Relaxed point defects in Pr2SiTeO4 (Pbcm)

Each is one defect in a periodic cell, named by the atoms that it adds and removes. Nearby atoms may have rearranged, and its site needn't be the most stable one. Unless it was free, the lattice is the bulk crystal's, which may come from another functional.

O in place of one Si atom (O33Pr16Si7Te8, charge +2), loosely relaxed in r2SCAN:
64
Lattice="6.3727 -7.2951 0 -6.3727 -7.2951 0 0 0 -11.3019" pbc="T T T"
Pr -3.89 -5.494 -11.273
Pr -2.484 -9.274 -11.14
O 1.679 -3.099 -10.957
O 1.604 -10.4 -10.942
O 4.618 -6.741 -10.909
O -1.586 -5.299 -10.828
O -0.289 -8.868 -10.069
O 0.243 -12.642 -10.037
O -0.298 -1.699 -10.025
O -2.718 -7.278 -9.801
O 0.967 -5.596 -9.501
Pr -0.593 -6.898 -8.651
Te -2.546 -3.747 -8.712
Te -2.506 -11.424 -8.472
Pr 0.578 -10.69 -8.541
Te 2.844 -8.383 -8.475
Pr 5.652 -7.029 -8.523
Pr 0.785 -3.447 -8.543
Te -3.931 -7.673 -8.242
O 0.278 -12.584 -6.969
O -0.188 -8.878 -7.041
O 0.258 -5.268 -6.954
O -0.229 -1.723 -6.93
O 1.743 -10.368 -6.1
O -1.747 -6.675 -6.077
O 4.66 -6.71 -6.132
O 1.802 -3.122 -5.969
Pr -2.338 -9.165 -5.862
Si -0.74 -12.764 -5.683
Si 0.798 -9.092 -5.722
Pr 2.454 -5.494 -5.715
Pr -3.92 -5.422 -5.658
Si -0.752 -5.448 -5.676
Si 0.807 -1.862 -5.658
Pr 4.006 -9.095 -5.476
O -4.584 -7.863 -5.459
O 1.791 -7.859 -5.316
O -1.734 -4.207 -5.281
O -1.727 -11.534 -5.232
O -0.244 -9.242 -4.456
O 0.298 -12.937 -4.407
O 0.287 -5.631 -4.415
O -0.16 -2.001 -4.325
Pr -0.623 -11.188 -2.851
Te 2.618 -10.613 -2.858
Te -3.382 -9.579 -2.862
Pr 0.796 -7.516 -2.853
Te 3.824 -6.703 -2.915
Pr -5.847 -7.511 -2.798
Te -2.683 -6.852 -2.745
Pr -0.555 -4.017 -2.701
O 0.774 -5.484 -1.732
O 0.236 -12.926 -1.314
O -0.322 -9.226 -1.342
O -0.282 -2.003 -1.324
O -1.752 -11.532 -0.455
O 1.732 -7.912 -0.455
O -1.875 -4.268 -0.525
O -4.699 -7.874 -0.354
Si 0.706 -9.119 -0.066
Pr 3.895 -9.11 -0.13
Si -0.791 -12.786 -0.029
Pr 2.281 -5.521 -0.03
Si 0.706 -1.828 -0.008

O in place of one Si atom (O33Pr16Si7Te8, charge -2), loosely relaxed in r2SCAN:
64
Lattice="6.3727 -7.2951 0 -6.3727 -7.2951 0 0 0 -11.3019" pbc="T T T"
Si 0.755 -1.843 -11.251
Pr 3.973 -9.278 -11.226
Pr 2.324 -5.631 -11.222
O 1.669 -10.434 -10.86
O 4.766 -6.774 -10.896
O 1.716 -3.121 -10.901
O -0.271 -8.911 -10.071
O 0.335 -12.623 -10.007
O -2.565 -7.237 -9.938
O -0.227 -1.694 -9.945
O 0.715 -5.486 -9.614
Te -2.481 -11.4 -8.455
Pr 0.742 -10.662 -8.502
Te 2.671 -7.943 -8.462
Pr 5.65 -6.984 -8.528
Pr -0.561 -6.925 -8.522
Pr 0.739 -3.487 -8.534
Te -3.813 -7.718 -8.395
Te -2.535 -4.242 -8.353
O -0.254 -8.916 -7.014
O -0.181 -1.623 -7.001
O 0.343 -12.627 -6.945
O 0.324 -5.309 -6.828
O 1.681 -10.335 -6.061
O 4.68 -6.717 -6.121
O 1.773 -3.069 -6.102
O -1.671 -6.723 -5.919
Si -0.685 -12.813 -5.671
Pr -2.384 -9.155 -5.717
Pr 4.016 -9.111 -5.673
Si 0.738 -9.05 -5.707
Si 0.81 -1.81 -5.697
Pr -3.837 -5.472 -5.637
Pr 2.472 -5.453 -5.587
Si -0.698 -5.456 -5.541
O -4.513 -7.871 -5.438
O 1.722 -7.819 -5.31
O -1.646 -11.563 -5.233
O -1.687 -4.21 -5.203
O 0.311 -13.035 -4.383
O -0.304 -9.248 -4.442
O -0.195 -1.883 -4.415
O 0.331 -5.627 -4.282
Te 2.276 -10.462 -3.317
Te 3.876 -6.911 -2.873
Te 2.608 -3.068 -2.906
Pr -0.775 -11.321 -2.826
Pr -5.626 -7.629 -2.768
Pr 0.749 -7.562 -2.803
Te -2.519 -6.78 -2.642
Pr -0.667 -4.142 -2.281
O -2.988 -3.465 -1.746
O 0.705 -5.7 -1.486
O 0.353 -12.925 -1.314
O -0.287 -9.356 -1.313
O -0.258 -1.965 -1.239
O 1.786 -8.028 -0.478
O -1.678 -11.592 -0.429
O -4.626 -7.926 -0.353
Si -0.659 -12.808 -0.011
Pr -2.479 -9.272 -0.013
Si 0.741 -9.184 -0.036
Pr -3.601 -5.322 -0.001
O -1.6 -4.198 -0.047

O in place of one Si atom (O33Pr16Si7Te8, charge -4), loosely relaxed in r2SCAN:
64
Lattice="6.3727 -7.2951 0 -6.3727 -7.2951 0 0 0 -11.3019" pbc="T T T"
Si -0.641 -12.803 -11.28
Pr 3.981 -9.223 -11.256
Pr -3.388 -5.387 -11.294
Pr -2.456 -9.119 -11.218
Pr 2.323 -5.544 -11.243
Si 0.776 -1.799 -11.23
O 1.738 -10.431 -10.896
O 4.771 -6.765 -10.868
O 1.719 -3.078 -10.873
O -1.865 -6.993 -10.71
O 0.34 -12.622 -9.969
O -0.225 -9.061 -10.012
O -0.228 -1.661 -9.934
O 0.758 -5.434 -9.623
Pr -0.646 -6.932 -8.734
Pr 0.757 -10.684 -8.499
Pr 5.711 -7.019 -8.481
Pr 0.748 -3.457 -8.501
Te -2.492 -11.479 -8.402
Te 2.684 -7.941 -8.442
Te -2.545 -4.262 -8.369
Te -3.852 -7.893 -8.342
O -0.294 -8.934 -7.03
O 0.313 -12.634 -6.904
O 0.288 -5.332 -6.866
O -0.283 -1.714 -6.866
O 1.65 -10.339 -6.075
O 4.675 -6.746 -6.075
O 1.716 -3.127 -5.989
O -1.714 -6.753 -5.946
Pr -2.455 -9.164 -5.73
Pr 3.957 -9.156 -5.667
Si 0.686 -9.06 -5.723
Pr -3.875 -5.55 -5.657
Si -0.724 -12.813 -5.635
Si -0.739 -5.485 -5.593
Pr 2.428 -5.497 -5.628
Si 0.736 -1.885 -5.58
O 1.674 -7.834 -5.309
O -1.741 -4.242 -5.261
O -1.702 -11.579 -5.206
O -4.647 -7.931 -5.18
O -0.335 -9.267 -4.444
O 0.274 -13.005 -4.347
O 0.293 -5.63 -4.324
O -0.269 -2.021 -4.289
Te 2.245 -10.471 -3.313
Te 3.844 -6.929 -2.86
Pr -0.799 -11.318 -2.772
Pr -5.602 -7.612 -2.762
Pr 0.698 -7.544 -2.778
Te -2.545 -6.693 -2.787
Te 2.638 -3.041 -2.826
Pr -0.628 -4.05 -2.344
O -2.935 -3.425 -1.795
O 0.726 -5.642 -1.543
O 0.331 -12.938 -1.306
O -0.278 -9.347 -1.296
O -0.226 -1.9 -1.231
O -1.654 -11.583 -0.389
O 1.736 -7.982 -0.437
O -4.609 -7.879 -0.348
O -1.504 -4.053 -0.09
Si 0.758 -9.21 -0.021

O in place of one Si atom (O33Pr16Si7Te8, charge -6), loosely relaxed in r2SCAN:
64
Lattice="6.3727 -7.2951 0 -6.3727 -7.2951 0 0 0 -11.3019" pbc="T T T"
Pr 3.875 -9.226 -11.267
Pr -2.51 -9.149 -11.282
Si 0.7 -8.875 -11.259
Si 0.697 -1.797 -11.284
Pr 2.081 -5.687 -11.178
O 4.705 -6.718 -10.894
O 1.683 -3.029 -10.929
O 1.663 -10.171 -10.776
O -2.154 -6.973 -10.756
O 0.563 -7.351 -10.665
O 0.289 -12.58 -10.029
O -0.537 -9.31 -10.012
O -0.294 -1.64 -9.979
O 0.533 -5.116 -9.611
Pr -0.729 -6.883 -8.891
Pr 0.671 -10.602 -8.553
Pr 5.677 -6.963 -8.495
Te -2.602 -4.203 -8.494
Te -2.588 -11.484 -8.419
Te 2.664 -7.895 -8.373
Pr 0.717 -3.31 -8.44
Te -3.896 -7.826 -8.316
O -0.326 -8.874 -6.99
O 0.296 -12.557 -6.937
O 0.278 -5.284 -6.907
O -0.363 -1.636 -6.836
O 1.663 -10.29 -6.121
O 4.681 -6.651 -6.089
O -1.783 -6.66 -5.98
O 1.676 -3.034 -5.998
Si -0.731 -12.704 -5.656
Pr -2.475 -9.024 -5.684
Si 0.687 -9.047 -5.713
Si -0.761 -5.431 -5.659
Pr 2.417 -5.417 -5.651
Pr -3.909 -5.377 -5.621
Si 0.689 -1.803 -5.582
Pr 3.901 -9.058 -5.54
O -1.696 -11.453 -5.264
O 1.673 -7.813 -5.285
O -1.732 -4.162 -5.319
O -4.732 -7.832 -5.18
O 0.289 -12.866 -4.374
O -0.333 -9.217 -4.429
O 0.257 -5.591 -4.385
O -0.298 -1.986 -4.281
Te 2.47 -10.497 -3.035
Te 3.885 -6.712 -2.975
Te 2.628 -3.008 -2.902
Pr -0.699 -11.17 -2.774
Pr -5.668 -7.57 -2.784
Pr 0.784 -7.555 -2.826
Te -2.565 -6.747 -2.84
Pr -0.706 -4.07 -2.523
O 0.679 -5.58 -1.655
O 0.3 -12.913 -1.32
O -0.303 -9.166 -1.295
O -0.31 -1.953 -1.275
O 2.046 -8.164 -0.898
O -1.992 -4.042 -0.581
O -1.675 -11.523 -0.48
O -4.747 -7.838 -0.418
Si -0.727 -12.757 -0.025
Pr -3.693 -5.477 -0.012

O in place of one Si atom (O33Pr16Si7Te8, charge +1, atomic moments summing to 0.6 μB), loosely relaxed in r2SCAN:
64
Lattice="6.3727 -7.2951 0 -6.3727 -7.2951 0 0 0 -11.3019" pbc="T T T"
Pr -2.497 -9.249 -11.267
O 1.589 -10.407 -10.938
O 4.623 -6.734 -10.899
O 1.679 -3.091 -10.921
O -1.589 -5.239 -10.797
O -0.311 -8.872 -10.079
O 0.269 -12.659 -10.038
O -0.289 -1.676 -10.017
O -2.719 -7.288 -9.833
O 0.959 -5.592 -9.514
Te -2.559 -3.742 -8.707
Pr -0.592 -6.904 -8.65
Te -2.513 -11.452 -8.467
Pr 0.557 -10.689 -8.54
Te 2.834 -8.365 -8.46
Pr 5.668 -7.026 -8.519
Pr 0.797 -3.444 -8.533
Te -3.901 -7.676 -8.267
O 0.302 -12.596 -6.967
O -0.211 -8.873 -7.032
O -0.238 -1.679 -6.956
O 0.273 -5.267 -6.95
O 1.732 -10.355 -6.104
O -1.742 -6.657 -6.069
O 4.659 -6.695 -6.119
O 1.783 -3.081 -6.07
Pr -2.358 -9.119 -5.764
Si -0.717 -12.768 -5.681
Si 0.787 -9.079 -5.722
Si -0.743 -5.43 -5.675
Si 0.798 -1.832 -5.689
Pr -3.903 -5.39 -5.625
Pr 2.466 -5.424 -5.63
Pr 4.002 -9.058 -5.469
O -4.58 -7.847 -5.45
O 1.773 -7.836 -5.328
O -1.725 -4.183 -5.299
O -1.683 -11.523 -5.241
O -0.253 -9.24 -4.452
O 0.315 -12.948 -4.401
O 0.294 -5.61 -4.412
O -0.167 -1.973 -4.36
Te 2.602 -10.522 -2.863
Te -3.604 -10.055 -2.885
Te 3.849 -6.756 -2.898
Pr -0.649 -11.223 -2.846
Pr -5.729 -7.555 -2.81
Pr 0.776 -7.536 -2.846
Te -2.574 -6.851 -2.738
Pr -0.553 -4.04 -2.683
O 0.711 -5.544 -1.686
O 0.251 -12.954 -1.317
O -0.329 -9.243 -1.345
O -0.284 -1.994 -1.312
O -1.883 -4.207 -0.496
O -1.714 -11.53 -0.436
O -4.685 -7.89 -0.383
O 1.718 -7.914 -0.441
Si 0.695 -9.126 -0.064
Pr 3.893 -9.074 -0.142
Pr 2.279 -5.501 -0.052
Si -0.768 -12.795 -0.027
Pr -3.873 -5.485 -0.006
Si 0.707 -1.829 -0.001

O in place of one Si atom (O33Pr16Si7Te8, charge -3, atomic moments summing to 0.7 μB), relaxed in r2SCAN:
64
Lattice="6.3727 -7.2951 0 -6.3727 -7.2951 0 0 0 -11.3019" pbc="T T T"
Si -0.645 -12.807 -11.298
Pr -2.472 -9.192 -11.27
Pr -3.512 -5.356 -11.296
Pr 3.98 -9.252 -11.238
Pr 2.327 -5.59 -11.24
Si 0.765 -1.823 -11.249
O 1.711 -10.437 -10.883
O 4.773 -6.769 -10.879
O 1.721 -3.1 -10.893
O -2.192 -7.072 -10.368
O 0.345 -12.623 -9.99
O -0.238 -9 -10.035
O -0.223 -1.677 -9.943
O 0.732 -5.459 -9.621
Pr -0.609 -6.931 -8.616
Pr 0.751 -10.669 -8.503
Te 2.68 -7.938 -8.451
Pr 5.681 -7 -8.505
Pr 0.736 -3.471 -8.526
Te -2.485 -11.447 -8.433
Te -3.829 -7.795 -8.379
Te -2.554 -4.24 -8.344
O -0.279 -8.922 -7.019
O 0.328 -12.632 -6.924
O -0.234 -1.663 -6.926
O 0.303 -5.313 -6.844
O 1.661 -10.34 -6.067
O 4.674 -6.729 -6.095
O 1.752 -3.086 -6.058
O -1.698 -6.738 -5.937
Si -0.706 -12.81 -5.652
Pr -2.418 -9.155 -5.711
Si 0.711 -9.056 -5.715
Pr 3.983 -9.14 -5.671
Pr -3.865 -5.507 -5.628
Si -0.722 -5.472 -5.565
Pr 2.45 -5.474 -5.598
Si 0.772 -1.847 -5.633
O -4.584 -7.903 -5.265
O 1.698 -7.828 -5.311
O -1.675 -11.566 -5.222
O -1.721 -4.234 -5.221
O 0.288 -13.016 -4.362
O -0.32 -9.252 -4.441
O -0.237 -1.971 -4.351
O 0.31 -5.632 -4.303
Te 2.258 -10.467 -3.317
Te 3.86 -6.923 -2.868
Te 2.624 -3.068 -2.873
Pr -0.781 -11.323 -2.796
Pr -5.612 -7.624 -2.775
Pr 0.735 -7.552 -2.789
Te -2.519 -6.745 -2.715
Pr -0.649 -4.104 -2.315
O -2.965 -3.44 -1.783
O 0.711 -5.678 -1.511
O 0.35 -12.934 -1.31
O -0.284 -9.345 -1.3
O -0.244 -1.94 -1.241
O 1.764 -8.008 -0.457
O -1.659 -11.588 -0.41
O -4.625 -7.904 -0.366
O -1.557 -4.121 -0.073
Si 0.754 -9.201 -0.026

O in place of one Si atom (O33Pr16Si7Te8, charge -5, atomic moments summing to 0.6 μB), loosely relaxed in r2SCAN:
64
Lattice="6.3727 -7.2951 0 -6.3727 -7.2951 0 0 0 -11.3019" pbc="T T T"
Si 0.721 -8.892 -11.294
Pr -3.7 -5.475 -11.273
Si 0.699 -1.754 -11.271
Pr -2.508 -9.167 -11.205
Pr 3.884 -9.236 -11.225
Pr 2.137 -5.646 -11.179
O 4.673 -6.708 -10.879
O 1.667 -3.008 -10.934
O 1.67 -10.186 -10.772
O -2.119 -6.969 -10.791
O 0.639 -7.351 -10.731
O 0.268 -12.573 -10.021
O -0.502 -9.277 -10.009
O -0.292 -1.618 -9.961
O 0.58 -5.119 -9.619
Pr -0.677 -6.886 -8.942
Pr 0.675 -10.596 -8.553
Pr 5.657 -6.956 -8.487
Te -2.583 -4.19 -8.494
Te -2.589 -11.44 -8.422
Pr 0.712 -3.307 -8.441
Te 2.656 -7.874 -8.342
Te -3.905 -7.78 -8.325
O -0.304 -8.903 -6.972
O 0.266 -12.551 -6.948
O 0.253 -5.318 -6.922
O -0.363 -1.656 -6.825
O 1.676 -10.324 -6.096
O 4.674 -6.667 -6.098
O 1.673 -3.063 -5.981
O -1.783 -6.709 -5.945
Pr -2.465 -9.1 -5.778
Si -0.755 -12.708 -5.659
Si 0.695 -9.086 -5.687
Si -0.776 -5.456 -5.659
Pr 2.402 -5.496 -5.732
Pr -3.935 -5.45 -5.712
Pr 3.909 -9.124 -5.558
Si 0.69 -1.824 -5.568
O -1.741 -11.471 -5.273
O -1.758 -4.19 -5.346
O 1.691 -7.868 -5.231
O -4.74 -7.843 -5.189
O 0.271 -12.862 -4.387
O -0.325 -9.246 -4.403
O 0.257 -5.587 -4.389
O -0.299 -2.009 -4.265
Te 2.503 -10.678 -2.982
Te 3.852 -6.69 -2.988
Te -3.668 -10.082 -2.865
Pr -0.731 -11.171 -2.77
Pr -5.728 -7.521 -2.786
Pr 0.766 -7.519 -2.821
Te -2.704 -6.525 -2.847
Pr -0.62 -4.011 -2.482
O 0.743 -5.545 -1.672
O 0.261 -12.897 -1.311
O -0.317 -9.171 -1.306
O -0.315 -1.905 -1.26
O 2.059 -8.265 -0.994
O -1.95 -4.029 -0.559
O -1.717 -11.523 -0.462
O -4.749 -7.794 -0.392
Si -0.753 -12.749 -0.011

Te in place of one Pr atom (O32Pr15Si8Te9, charge +1), relaxed in r2SCAN:
64
Lattice="6.3727 -7.2951 0 -6.3727 -7.2951 0 0 0 -11.3019" pbc="T T T"
Si -0.698 -5.427 -11.294
O 1.752 -10.398 -10.971
O 4.66 -6.74 -10.918
O 1.807 -3.029 -10.911
O -1.709 -6.643 -10.786
O -0.351 -9.145 -10.114
O 0.329 -5.19 -10.053
O 0.293 -12.636 -10.026
O -0.19 -1.644 -9.995
Pr 0.502 -10.65 -8.479
Te 2.754 -8.298 -8.476
Te -3.746 -7.848 -8.482
Pr 5.663 -7.041 -8.479
Te -1.339 -6.64 -8.487
Te 3.691 -4.461 -8.48
Te -2.555 -3.922 -8.481
Pr 0.769 -3.4 -8.478
O -0.188 -1.643 -6.964
O 0.293 -12.635 -6.933
O 0.329 -5.192 -6.904
O -0.348 -9.146 -6.843
O -1.715 -6.644 -6.165
O 1.755 -10.4 -5.983
O 4.659 -6.74 -6.038
O 1.809 -3.026 -6.049
Si -0.7 -5.43 -5.666
Si 0.795 -1.806 -5.654
Si -0.73 -12.79 -5.65
Si 0.737 -9.173 -5.625
Pr -2.409 -9.107 -5.576
Pr 2.464 -5.432 -5.575
Pr 3.937 -9.065 -5.527
Pr -3.929 -5.382 -5.544
O 1.694 -7.887 -5.272
O -1.7 -11.538 -5.242
O -4.625 -7.841 -5.237
O -1.698 -4.218 -5.216
O 0.289 -12.939 -4.353
O 0.282 -5.654 -4.359
O -0.233 -1.992 -4.373
O -0.256 -9.3 -4.298
Pr -0.711 -11.27 -2.828
Te 2.589 -10.451 -2.826
Pr -5.624 -7.616 -2.828
Pr 0.745 -7.623 -2.828
Te -2.527 -6.788 -2.824
Te 3.834 -6.816 -2.829
Pr -0.695 -3.969 -2.83
Te 2.572 -3.147 -2.829
O -0.257 -9.298 -1.356
O 0.289 -12.938 -1.303
O 0.283 -5.652 -1.297
O -0.234 -1.993 -1.284
O -1.701 -11.539 -0.416
O 1.693 -7.886 -0.384
O -4.627 -7.842 -0.42
O -1.699 -4.219 -0.442
Pr -2.409 -9.112 -0.081
Pr 3.937 -9.065 -0.129
Pr -3.932 -5.382 -0.112
Pr 2.463 -5.432 -0.082
Si -0.73 -12.791 -0.006
Si 0.736 -9.171 -0.03
Si 0.793 -1.807 -0.003

Te in place of one Pr atom (O32Pr15Si8Te9, charge +3), loosely relaxed in r2SCAN:
64
Lattice="6.3727 -7.2951 0 -6.3727 -7.2951 0 0 0 -11.3019" pbc="T T T"
Si -0.727 -12.687 -11.27
Si -0.724 -5.507 -11.285
Si 0.702 -1.852 -11.294
O 1.829 -10.299 -10.915
O -1.472 -6.881 -10.945
O 4.64 -6.639 -10.893
O 1.686 -3.073 -10.852
O -0.257 -9.086 -10.003
O 0.265 -5.245 -9.991
O -0.32 -1.671 -9.996
O 0.154 -12.518 -9.921
Te -3.046 -5.174 -8.66
Pr 0.678 -10.724 -8.459
Te 2.701 -8.102 -8.459
Te -3.558 -7.927 -8.522
Pr -0.473 -7.131 -8.549
Pr 5.637 -6.971 -8.49
Pr 0.64 -3.387 -8.453
Te -2.664 -11.314 -8.436
O 0.239 -5.357 -6.965
O -0.288 -1.625 -6.953
O 0.273 -12.626 -6.899
O -0.242 -8.99 -6.904
O 4.606 -6.681 -6.061
O 1.664 -3.057 -6.071
O 1.776 -10.364 -5.943
O -1.768 -6.755 -5.891
Pr -2.439 -9.145 -5.683
Si -0.777 -5.486 -5.666
Si 0.735 -1.783 -5.655
Si -0.755 -12.77 -5.622
Si 0.754 -9.126 -5.601
Pr 3.934 -9.017 -5.6
Pr 2.434 -5.416 -5.602
Pr -3.953 -5.433 -5.519
O -4.634 -7.853 -5.254
O -1.731 -4.187 -5.35
O -1.725 -11.518 -5.212
O 1.717 -7.869 -5.182
O 0.251 -5.605 -4.367
O -0.295 -1.935 -4.367
O 0.246 -12.933 -4.314
O -0.28 -9.265 -4.313
Pr -0.627 -3.894 -2.896
Te 2.552 -3.088 -2.861
Pr -0.793 -11.231 -2.828
Pr -5.704 -7.601 -2.759
Pr 0.675 -7.544 -2.785
Te 3.779 -6.838 -2.808
Te 2.553 -10.443 -2.716
Te -2.629 -6.661 -2.689
O 0.298 -12.84 -1.275
O -0.255 -9.288 -1.308
O 0.277 -5.501 -1.298
O -0.344 -2.052 -1.271
Te -3.808 -5.03 -0.602
O -4.715 -7.937 -0.476
O -1.732 -11.478 -0.44
O 1.642 -7.795 -0.371
O -1.829 -4.286 -0.331
Pr -2.476 -9.039 -0.09
Pr 3.914 -8.891 -0.091
Pr 2.461 -5.332 -0.064
Si 0.74 -9.113 -0.002

Te in place of one Pr atom (O32Pr15Si8Te9, charge -1), loosely relaxed in r2SCAN:
64
Lattice="6.3727 -7.2951 0 -6.3727 -7.2951 0 0 0 -11.3019" pbc="T T T"
Pr 3.849 -9.253 -11.272
Si 0.66 -9.053 -11.287
O 4.672 -6.762 -10.916
O -1.756 -6.575 -10.926
Te -3.688 -5.6 -10.893
O 1.633 -3.178 -10.931
O 1.599 -10.25 -10.761
O 0.179 -12.558 -9.971
O -0.399 -8.846 -10.03
O 0.352 -5.429 -9.996
O -0.289 -1.703 -10.03
Te -2.655 -4.297 -8.631
Te -2.593 -11.575 -8.499
Pr 0.629 -10.628 -8.523
Pr 5.674 -7.021 -8.509
Pr 0.755 -3.358 -8.504
Te -3.72 -8.019 -8.381
Te 2.59 -7.897 -8.448
Pr -0.708 -7.027 -8.435
O 0.308 -12.597 -6.958
O 0.278 -5.275 -6.982
O -0.31 -8.977 -6.931
O -0.309 -1.701 -6.942
O 1.741 -10.351 -6.08
O -1.691 -6.682 -6.081
O 4.694 -6.7 -6.066
O 1.694 -3.08 -6.022
Si -0.713 -12.741 -5.669
Si 0.735 -9.132 -5.664
Si -0.735 -5.416 -5.685
Si 0.717 -1.823 -5.651
Pr -2.469 -9.071 -5.563
Pr -3.915 -5.444 -5.631
Pr 2.468 -5.412 -5.636
Pr 3.905 -9.002 -5.523
O -1.743 -4.167 -5.395
O -1.697 -11.498 -5.279
O -4.69 -7.857 -5.258
O 1.658 -7.841 -5.27
O 0.307 -12.887 -4.379
O -0.262 -9.311 -4.364
O 0.28 -5.557 -4.399
O -0.289 -1.966 -4.35
Pr 0.715 -7.603 -2.853
Te -2.518 -6.743 -2.866
Te 3.78 -6.733 -2.897
Te 2.578 -3.125 -2.853
Pr -0.702 -11.27 -2.796
Te 2.595 -10.359 -2.842
Pr -5.605 -7.559 -2.771
Pr -0.679 -3.914 -2.796
O -0.35 -1.896 -1.354
O 0.207 -12.979 -1.339
O -0.336 -9.255 -1.285
O 0.352 -5.708 -1.32
O -4.638 -8.064 -0.51
O -1.728 -11.549 -0.417
O 1.685 -7.864 -0.43
O -1.285 -4.021 -0.41
Si 0.674 -1.911 -0.058
Si -0.724 -12.795 -0.016
Pr -2.546 -9.168 -0.019
Pr 2.51 -5.558 0.001
Si -0.62 -5.423 -0.024

Te in place of one Pr atom (O32Pr15Si8Te9, charge -3), loosely relaxed in r2SCAN:
64
Lattice="6.3727 -7.2951 0 -6.3727 -7.2951 0 0 0 -11.3019" pbc="T T T"
Pr 3.956 -9.132 -11.295
Pr 2.43 -5.458 -11.291
Si 0.763 -1.783 -11.29
O -1.729 -6.713 -11.225
O 1.913 -10.439 -11.085
Pr -2.343 -9.099 -11.132
O 4.663 -6.692 -10.907
O 1.766 -2.991 -10.864
O -0.153 -9.386 -10.185
O 0.338 -5.205 -10.129
O 0.244 -12.548 -10.022
O -0.285 -1.639 -10.013
Te -2.644 -11.47 -8.48
Pr 0.812 -10.655 -8.481
Te 2.496 -7.775 -8.478
Te -1.538 -7.699 -8.482
Te -4.184 -7.435 -8.48
Pr 5.503 -6.949 -8.48
Te -2.531 -4.102 -8.482
Pr 0.622 -3.444 -8.479
O 0.246 -12.549 -6.938
O -0.286 -1.635 -6.947
O -0.15 -9.387 -6.775
O 0.339 -5.207 -6.832
O 4.663 -6.691 -6.053
O 1.765 -2.991 -6.097
O 1.916 -10.441 -5.87
Pr -2.343 -9.1 -5.83
Pr 3.955 -9.13 -5.659
O -1.732 -6.712 -5.733
Pr 2.431 -5.458 -5.667
Si 0.763 -1.782 -5.671
Si -0.741 -12.732 -5.647
Pr -3.859 -5.492 -5.632
Si -0.705 -5.47 -5.623
Si 0.839 -9.262 -5.519
O -1.739 -11.51 -5.237
O 1.712 -7.911 -5.225
O -4.675 -7.818 -5.244
O -1.655 -4.189 -5.225
O 0.276 -12.886 -4.357
O -0.258 -1.952 -4.378
O -0.236 -9.322 -4.266
O 0.324 -5.614 -4.313
Pr -0.781 -11.232 -2.829
Te 2.673 -10.257 -2.826
Pr -5.629 -7.565 -2.829
Pr 0.713 -7.566 -2.828
Te 3.795 -6.701 -2.83
Te -2.656 -6.602 -2.829
Pr -0.684 -3.922 -2.829
Te 2.567 -3.031 -2.832
O -0.237 -9.322 -1.392
O 0.275 -12.886 -1.3
O 0.325 -5.613 -1.346
O -0.259 -1.952 -1.28
O -1.74 -11.511 -0.423
O 1.711 -7.91 -0.433
O -4.677 -7.819 -0.417
O -1.655 -4.189 -0.435
Si 0.838 -9.262 -0.139
Si -0.742 -12.732 -0.011
Pr -3.861 -5.491 -0.028
Si -0.704 -5.469 -0.035

Te in place of one Pr atom (O32Pr15Si8Te9, charge -5), loosely relaxed in r2SCAN:
64
Lattice="6.3727 -7.2951 0 -6.3727 -7.2951 0 0 0 -11.3019" pbc="T T T"
Pr 3.646 -9.426 -11.18
Si 0.405 -8.74 -11.177
O -0.64 -7.23 -11.086
O 4.649 -6.711 -10.9
O 1.722 -3.136 -10.851
O 1.429 -10.011 -10.731
O 0.176 -12.586 -9.953
O -0.383 -1.71 -10.022
O 0.393 -5.358 -9.91
O -0.615 -9.119 -9.818
Pr 0.657 -10.668 -8.6
Pr 5.642 -7.023 -8.585
Pr -0.758 -6.998 -8.53
Pr 0.727 -3.339 -8.532
Te -2.625 -11.573 -8.41
Te -3.801 -7.874 -8.43
Te 2.502 -7.797 -8.433
Te -2.505 -3.94 -8.235
O -0.283 -1.627 -6.96
O 0.287 -12.652 -6.946
O -0.324 -8.97 -6.916
O 0.303 -5.295 -6.932
O -1.698 -6.689 -6.131
O 1.666 -10.402 -6.032
O 4.667 -6.729 -6.037
O 1.681 -3.053 -6.044
Si -0.734 -12.767 -5.656
Pr 3.896 -9.148 -5.684
Pr -3.93 -5.474 -5.658
Si -0.719 -5.472 -5.655
Pr 2.461 -5.474 -5.657
Si 0.706 -1.8 -5.66
Pr -2.479 -9.094 -5.62
Si 0.704 -9.15 -5.647
O -1.711 -11.511 -5.28
O 1.677 -7.895 -5.264
O -4.712 -7.838 -5.273
O -1.702 -4.258 -5.178
O 0.287 -12.877 -4.365
O 0.306 -5.644 -4.379
O -0.322 -1.983 -4.391
O -0.283 -9.325 -4.346
Te -2.492 -7.007 -3.072
Te 2.555 -10.367 -2.868
Te 3.744 -6.667 -2.908
Te 2.518 -3.139 -2.874
Pr 0.729 -7.606 -2.777
Pr -0.743 -3.945 -2.783
Pr -0.738 -11.223 -2.725
Pr -5.71 -7.568 -2.705
O -0.605 -1.827 -1.492
O 0.176 -12.946 -1.353
O 0.399 -5.582 -1.4
O -0.382 -9.242 -1.287
O -4.94 -8.227 -0.569
O 1.726 -7.819 -0.464
O -1.728 -11.53 -0.407
O -0.658 -3.716 -0.23
Pr -2.728 -8.828 -0.124
Si 0.407 -2.206 -0.133
Si -0.714 -12.767 -0.002
Te -3.042 -5.486 0.001
Si -0.566 -5.475 -0.005
Pr 2.538 -5.477 -0.004
